Relaxed surfaces of HgCd2O3 (R-3m)

Miller indices refer to the conventional cell with roughly a = 3.5 Å, c = 27.2 Å. A slab's termination, or an adsorbate's site, needn't be the most stable one. Unless it was free, the lattice is the bulk crystal's, which may come from another functional.

A (10-14) slab (10 Cd, 5 Hg and 15 O atoms), relaxed in r2SCAN:
30
Lattice="3.4198 0 0 0 9.7754 0 0 0 26.8131" pbc="T T F"
O 0 1.811 7.349
Cd 1.71 3.161 7.815
Hg 0 9.699 7.92
O 0 4.777 8.134
Cd 1.71 6.308 8.384
O 0 7.798 8.539
O 1.71 2.976 10.102
Cd 0 4.425 10.459
Hg 1.71 1.114 10.729
O 1.71 6.053 10.728
Cd 0 7.617 10.971
O 1.71 9.033 11.383
O 0 4.25 12.744
Cd 1.71 5.713 13.115
Hg 0 2.393 13.407
O 0 7.28 13.407
Cd 1.71 8.847 13.698
O 0 0.535 14.069
O 1.71 5.527 15.43
Cd 0 6.943 15.842
Hg 1.71 3.672 16.084
O 1.71 8.507 16.085
Cd 0 0.36 16.354
O 1.71 1.81 16.711
O 0 6.762 18.274
Cd 1.71 8.253 18.429
O 0 0.008 18.679
Hg 0 4.862 18.893
Cd 1.71 1.624 18.998
O 0 2.975 19.464

A (10-11) slab (20 Cd, 10 Hg and 30 O atoms), relaxed in r2SCAN:
60
Lattice="6.8395 0 0 -1.7099 8.9967 0 0 0 29.0986" pbc="T T F"
O 1.635 3.986 7.56
O 5.079 6.324 7.917
Cd 3.261 5.206 8.089
Cd 0.074 5.266 8.054
Hg 5.114 8.239 8.545
O 3.584 1.656 8.66
Hg 1.803 8.692 8.701
O 1.679 6.717 8.762
O 0.034 1.068 9.278
Cd 1.701 2.68 9.333
Cd 5.215 2.666 9.64
O -0.117 4.258 10.174
O 3.48 4.338 10.223
Cd 1.704 5.772 10.893
Cd 5.125 5.709 10.96
Hg 1.673 0.093 11.544
O 1.734 2.08 11.576
O -0.046 7.094 11.562
O 3.449 7.068 11.573
Hg 5.162 0.045 11.679
O 5.135 2.021 11.825
Cd 0.033 3.362 12.414
Cd 3.405 3.369 12.401
O 5.133 4.848 13.139
O 1.7 4.871 13.07
Cd 3.42 6.324 13.787
Cd -0.006 6.365 13.787
Hg 0 0.65 14.549
Hg 3.42 0.65 14.549
O 1.729 7.668 14.5
O 5.104 7.672 14.502
O 0.026 2.624 14.597
O 3.4 2.629 14.598
Cd 5.136 3.932 15.312
Cd 1.71 3.973 15.311
O -0.004 5.449 15.96
O 3.429 5.425 16.028
Cd 1.725 6.927 16.698
Cd 5.096 6.934 16.684
O -0.005 8.276 17.274
Hg 1.677 1.255 17.419
O 1.68 3.229 17.525
O 5.175 3.203 17.537
O 3.395 8.216 17.522
Hg 5.166 1.207 17.555
Cd 0.004 4.587 18.139
Cd 3.426 4.525 18.206
O 1.649 5.958 18.876
O 5.247 6.039 18.925
Cd -0.086 7.631 19.458
O -0.034 0.232 19.82
Cd 3.428 7.617 19.765
O 3.451 3.579 20.337
Hg 3.327 1.604 20.397
O 1.546 8.641 20.438
Hg 0.015 2.057 20.554
Cd 5.056 5.031 21.045
Cd 1.869 5.09 21.01
O 0.051 3.973 21.181
O 3.495 6.31 21.539
